Relaxed structures from a DFT study of Al(Me-amd)(CH3) adsorbed on Al/Ni-terminated NiAl(110)

They can include metastable forms and reference structures, such as a clean host or a free molecule. Learned potentials proposed many of the starting structures, and made any amorphous part.

A slab (Al33C5H12N2Ni32), relaxed in rev-vdW-DF2 with the first 32 atoms held:
84
Lattice="9.9787 0 0 -3.3262 9.408 0 0 0 25" pbc="T T F"
Ni 0 0 6
Al 2.495 0 6
Ni 4.989 0 6
Al 7.484 0 6
Al -0.832 2.352 6
Ni 1.663 2.352 6
Al 4.158 2.352 6
Ni 6.652 2.352 6
Ni -1.663 4.704 6
Al 0.832 4.704 6
Ni 3.326 4.704 6
Al 5.821 4.704 6
Al -2.495 7.056 6
Ni 0 7.056 6
Al 2.495 7.056 6
Ni 4.989 7.056 6
Al 0.832 1.176 8.037
Ni 3.326 1.176 8.037
Al 5.821 1.176 8.037
Ni 8.316 1.176 8.037
Ni 0 3.528 8.037
Al 2.495 3.528 8.037
Ni 4.989 3.528 8.037
Al 7.484 3.528 8.037
Al -0.832 5.88 8.037
Ni 1.663 5.88 8.037
Al 4.158 5.88 8.037
Ni 6.653 5.88 8.037
Ni -1.663 8.232 8.037
Al 0.832 8.232 8.037
Ni 3.326 8.232 8.037
Al 5.821 8.232 8.037
Ni 0.001 0.006 10.029
Ni 6.648 2.35 10.03
Ni 1.659 2.353 10.032
Al 9.145 2.354 10.048
Ni 3.326 4.701 10.031
Al 5.814 4.693 10.043
Ni 5.004 7.042 10.047
Ni 1.667 9.406 10.026
Al 2.498 0.004 10.059
Al 4.153 2.349 10.065
Ni -1.66 4.737 10.064
Al 0.833 4.706 10.057
Ni -0.016 7.04 10.06
Al -2.491 7.066 10.052
Al 2.495 7.056 10.053
Al 4.159 9.405 10.056
Ni 3.322 1.178 11.996
Ni 8.312 1.183 11.983
Ni 0 3.527 11.96
Ni 4.984 3.528 11.989
Ni 1.66 5.879 11.977
Ni 6.629 5.891 11.985
Ni -1.667 8.235 11.975
Ni 3.322 8.235 11.98
Al 7.484 3.535 12.104
Al 0.833 8.239 12.125
Al 5.815 8.242 12.148
Al 0.828 1.177 12.163
Al 5.816 1.177 12.152
Al 2.49 3.53 12.161
Al 4.145 5.883 12.153
Al -0.823 5.873 12.373
Al 6.908 5.854 14.305
N -1.068 5.898 14.589
H -0.38 7.863 14.788
H 7.853 2.038 15.012
N 7.633 4.154 15.063
C -1.126 4.636 15.149
H 0.888 6.642 15.054
H 0.97 4.251 15.226
C -0.177 6.875 15.227
H 6.203 2.653 15.26
C 7.259 2.823 15.511
H 5.842 7.861 15.544
H -0.057 2.865 15.706
C 5.912 6.778 15.736
C 0.053 3.956 15.757
H 4.88 6.397 15.808
H -0.367 6.931 16.312
H 7.382 2.728 16.602
H 6.395 6.633 16.717
H 0.158 4.245 16.817

A slab (Al33C5H12N2Ni32), relaxed in rev-vdW-DF2 with the first 32 atoms held:
84
Lattice="9.9787 0 0 -3.3262 9.408 0 0 0 25" pbc="T T F"
Ni 0 0 6
Al 2.495 0 6
Ni 4.989 0 6
Al 7.484 0 6
Al -0.832 2.352 6
Ni 1.663 2.352 6
Al 4.158 2.352 6
Ni 6.652 2.352 6
Ni -1.663 4.704 6
Al 0.832 4.704 6
Ni 3.326 4.704 6
Al 5.821 4.704 6
Al -2.495 7.056 6
Ni 0 7.056 6
Al 2.495 7.056 6
Ni 4.989 7.056 6
Al 0.832 1.176 8.037
Ni 3.326 1.176 8.037
Al 5.821 1.176 8.037
Ni 8.316 1.176 8.037
Ni 0 3.528 8.037
Al 2.495 3.528 8.037
Ni 4.989 3.528 8.037
Al 7.484 3.528 8.037
Al -0.832 5.88 8.037
Ni 1.663 5.88 8.037
Al 4.158 5.88 8.037
Ni 6.653 5.88 8.037
Ni -1.663 8.232 8.037
Al 0.832 8.232 8.037
Ni 3.326 8.232 8.037
Al 5.821 8.232 8.037
Ni 0.001 0.006 10.029
Ni 1.658 2.352 10.032
Ni 6.647 2.351 10.03
Al 9.143 2.355 10.047
Ni 3.326 4.701 10.03
Al 5.815 4.695 10.046
Ni 5.004 7.045 10.045
Al -2.491 7.067 10.048
Ni 1.666 9.406 10.026
Al 2.497 0.003 10.061
Al 7.484 -0.001 10.057
Al 4.152 2.349 10.063
Ni -1.66 4.738 10.065
Al 0.832 4.704 10.058
Ni -0.016 7.038 10.061
Al 2.495 7.057 10.051
Ni 3.323 1.179 11.996
Ni 8.313 1.187 11.985
Ni -0.002 3.521 11.962
Ni 4.981 3.526 11.986
Ni 1.666 5.881 11.975
Ni 6.636 5.903 11.986
Ni -1.67 8.228 11.977
Ni 3.32 8.235 11.979
Al 7.481 3.54 12.107
Al 0.832 8.24 12.123
Al 5.81 8.246 12.145
Al 0.83 1.174 12.161
Al 5.816 1.177 12.153
Al 2.488 3.53 12.162
Al 4.15 5.883 12.154
Al -0.813 5.866 12.373
Al 6.943 5.973 14.303
N -1.032 5.905 14.591
H -0.286 7.846 14.813
H 0.96 6.591 15
H 7.739 2.123 15.086
N 7.568 4.244 15.079
H 6.09 2.781 15.224
H 0.056 2.929 15.167
C -1.165 4.655 15.163
C -0.091 6.842 15.22
C 7.135 2.933 15.529
H 6.061 8.077 15.521
C -0.045 3.864 15.747
H 0.906 4.404 15.693
C 6.019 6.993 15.718
H 4.953 6.719 15.777
H -0.241 6.878 16.312
H 7.196 2.86 16.628
H 6.472 6.805 16.706
H -0.257 3.587 16.791

A slab (Al33C5H12N2Ni32), relaxed in rev-vdW-DF2 with the first 32 atoms held:
84
Lattice="9.9787 0 0 -3.3262 9.408 0 0 0 25" pbc="T T F"
Ni 0 0 6
Al 2.495 0 6
Ni 4.989 0 6
Al 7.484 0 6
Al -0.832 2.352 6
Ni 1.663 2.352 6
Al 4.158 2.352 6
Ni 6.652 2.352 6
Ni -1.663 4.704 6
Al 0.832 4.704 6
Ni 3.326 4.704 6
Al 5.821 4.704 6
Al -2.495 7.056 6
Ni 0 7.056 6
Al 2.495 7.056 6
Ni 4.989 7.056 6
Al 0.832 1.176 8.037
Ni 3.326 1.176 8.037
Al 5.821 1.176 8.037
Ni 8.316 1.176 8.037
Ni 0 3.528 8.037
Al 2.495 3.528 8.037
Ni 4.989 3.528 8.037
Al 7.484 3.528 8.037
Al -0.832 5.88 8.037
Ni 1.663 5.88 8.037
Al 4.158 5.88 8.037
Ni 6.653 5.88 8.037
Ni -1.663 8.232 8.037
Al 0.832 8.232 8.037
Ni 3.326 8.232 8.037
Al 5.821 8.232 8.037
Al 2.498 0.012 10.048
Ni 6.655 2.349 10.025
Ni 1.664 2.358 10.03
Al 0.827 4.707 10.048
Ni 3.321 4.703 10.033
Ni 8.311 4.704 10.03
Al 7.478 7.048 10.047
Ni 4.989 7.053 10.03
Ni -3.312 9.398 10.045
Al 7.484 0 10.051
Al -0.832 2.352 10.057
Al 4.16 2.354 10.062
Al 5.815 4.701 10.063
Ni 0.003 7.091 10.066
Al 2.495 7.056 10.058
Ni 1.646 9.39 10.062
Ni 3.317 1.171 11.979
Ni 8.309 1.178 11.978
Ni -0.003 3.539 11.984
Ni 4.986 3.529 11.996
Ni 1.663 5.874 11.963
Ni 6.647 5.877 11.985
Ni 3.328 8.231 11.975
Ni -1.678 8.258 11.987
Al 0.819 1.191 12.145
Al 5.82 1.183 12.122
Al -0.833 5.892 12.108
Al 2.492 3.526 12.165
Al 7.479 3.527 12.151
Al 4.154 5.881 12.159
Al 5.814 8.234 12.153
Al 0.85 8.218 12.373
Al -1.362 8.349 14.303
N 0.638 8.252 14.593
H 4.801 0.753 14.791
H 2.652 8.845 15.025
H -0.653 4.484 15.117
H 2.499 6.324 15.107
N -0.765 6.612 15.079
H 7.695 5.19 15.165
C 0.487 7.002 15.163
C 1.611 9.156 15.219
H 1.145 1.06 15.533
C -1.252 5.316 15.522
H 6.622 9.159 15.74
C -2.278 9.385 15.712
C 1.62 6.247 15.767
H 1.369 5.189 15.909
H 1.443 9.221 16.307
H -1.253 5.257 16.623
H 1.892 6.679 16.744
H -1.858 9.162 16.707

A slab (Al33C5H12N2Ni32), relaxed in rev-vdW-DF2 with the first 32 atoms held:
84
Lattice="9.9787 0 0 -3.3262 9.408 0 0 0 25" pbc="T T F"
Ni 0 0 6
Al 2.495 0 6
Ni 4.989 0 6
Al 7.484 0 6
Al -0.832 2.352 6
Ni 1.663 2.352 6
Al 4.158 2.352 6
Ni 6.652 2.352 6
Ni -1.663 4.704 6
Al 0.832 4.704 6
Ni 3.326 4.704 6
Al 5.821 4.704 6
Al -2.495 7.056 6
Ni 0 7.056 6
Al 2.495 7.056 6
Ni 4.989 7.056 6
Al 0.832 1.176 8.037
Ni 3.326 1.176 8.037
Al 5.821 1.176 8.037
Ni 8.316 1.176 8.037
Ni 0 3.528 8.037
Al 2.495 3.528 8.037
Ni 4.989 3.528 8.037
Al 7.484 3.528 8.037
Al -0.832 5.88 8.037
Ni 1.663 5.88 8.037
Al 4.158 5.88 8.037
Ni 6.653 5.88 8.037
Ni -1.663 8.232 8.037
Al 0.832 8.232 8.037
Ni 3.326 8.232 8.037
Al 5.821 8.232 8.037
Ni 9.975 0 10.022
Ni 6.654 2.345 10.025
Ni 1.662 2.36 10.033
Al 4.153 2.353 10.041
Ni -1.653 4.706 10.027
Al -2.494 7.059 10.041
Ni 0.014 7.056 10.041
Al 2.496 7.061 10.035
Ni 1.657 9.401 10.025
Al 2.484 0.007 10.058
Al -0.832 2.354 10.063
Al 0.839 4.709 10.073
Ni 3.342 4.735 10.063
Al 5.832 4.699 10.061
Ni 4.964 7.029 10.07
Al 4.15 9.396 10.08
Ni 3.317 1.204 11.979
Ni 8.316 1.183 11.988
Ni -0.004 3.53 11.993
Ni 4.992 3.5 11.955
Ni 6.688 5.888 11.966
Ni 1.707 5.955 12.017
Ni -1.684 8.228 11.977
Ni 3.264 8.158 12.021
Al 5.821 1.163 12.128
Al 2.48 3.551 12.129
Al -0.816 5.88 12.149
Al 5.814 8.242 12.102
Al 0.781 8.275 12.127
Al 0.825 1.179 12.161
Al 7.483 3.529 12.158
Al 4.244 5.827 12.372
Al 2.351 6.824 14.231
N 4.115 5.871 14.573
H 3.971 3.779 14.681
H 7.988 0.483 14.792
H 5.572 4.4 15.107
H 6.692 6.614 15.137
N 3.737 7.999 15.05
C 4.491 4.598 15.198
C 4.605 7.023 15.166
H 6.341 0.498 15.454
H 0.455 5.603 15.484
C 3.971 9.366 15.475
C 0.996 6.549 15.643
H 0.249 7.36 15.627
C 5.953 7.091 15.803
H 6.261 8.127 15.988
H 4.202 4.582 16.263
H 4.373 9.405 16.5
H 1.454 6.529 16.646
H 5.96 6.542 16.758

A slab (Al33C5H12N2Ni32), relaxed in rev-vdW-DF2 with the first 32 atoms held:
84
Lattice="9.9787 0 0 -3.3262 9.408 0 0 0 25" pbc="T T F"
Ni 0 0 6
Al 2.495 0 6
Ni 4.989 0 6
Al 7.484 0 6
Al -0.832 2.352 6
Ni 1.663 2.352 6
Al 4.158 2.352 6
Ni 6.652 2.352 6
Ni -1.663 4.704 6
Al 0.832 4.704 6
Ni 3.326 4.704 6
Al 5.821 4.704 6
Al -2.495 7.056 6
Ni 0 7.056 6
Al 2.495 7.056 6
Ni 4.989 7.056 6
Al 0.832 1.176 8.037
Ni 3.326 1.176 8.037
Al 5.821 1.176 8.037
Ni 8.316 1.176 8.037
Ni 0 3.528 8.037
Al 2.495 3.528 8.037
Ni 4.989 3.528 8.037
Al 7.484 3.528 8.037
Al -0.832 5.88 8.037
Ni 1.663 5.88 8.037
Al 4.158 5.88 8.037
Ni 6.653 5.88 8.037
Ni -1.663 8.232 8.037
Al 0.832 8.232 8.037
Ni 3.326 8.232 8.037
Al 5.821 8.232 8.037
Ni 4.986 0.001 10.019
Ni 6.673 2.338 10.03
Al -0.818 2.366 10.045
Al 4.175 2.366 10.019
Al 0.833 4.721 10.037
Ni 3.322 4.707 10.012
Al 5.813 4.683 10.02
Ni 8.313 4.707 10.019
Al 2.478 7.049 10.037
Al 4.149 9.391 10.046
Ni 9.97 0.006 10.15
Ni 1.672 2.349 10.059
Ni 4.995 7.05 10.06
Al -2.497 7.072 10.1
Ni -0.03 7.076 10.052
Al -0.847 9.404 10.101
Ni 3.425 1.256 11.93
Ni 6.61 5.762 11.931
Ni 8.281 1.203 11.953
Ni 4.999 3.521 11.967
Ni 0.017 3.591 11.953
Ni 1.643 5.894 11.98
Ni 3.271 8.195 11.953
Al 2.511 3.568 12.134
Al -0.854 5.875 12.144
Al 4.126 5.851 12.135
Ni -1.644 8.216 12.148
Al 0.827 8.255 12.144
Al 5.851 1.168 12.171
Al 0.878 1.253 12.2
Al 7.501 3.503 12.172
Al 5.762 8.165 12.202
C -2.369 8.727 14.029
N 0.851 0.82 14.113
N 6.156 8.339 14.114
Al 8.862 0.799 14.239
H 2.81 1.418 14.733
H 6.229 6.294 14.74
H 1.517 2.622 14.934
H 4.669 7.124 14.937
C 1.749 1.548 15.016
H -1.498 7.017 15.026
C 5.76 7.255 15.019
H -0.468 8.459 15.026
C -1.505 8.111 15.113
H 6.956 1.143 15.938
C 8.02 1.423 15.901
H 8.07 2.521 15.973
H 1.613 1.244 16.066
H 6.002 7.484 16.069
H -1.876 8.376 16.122
H 8.513 1.003 16.794
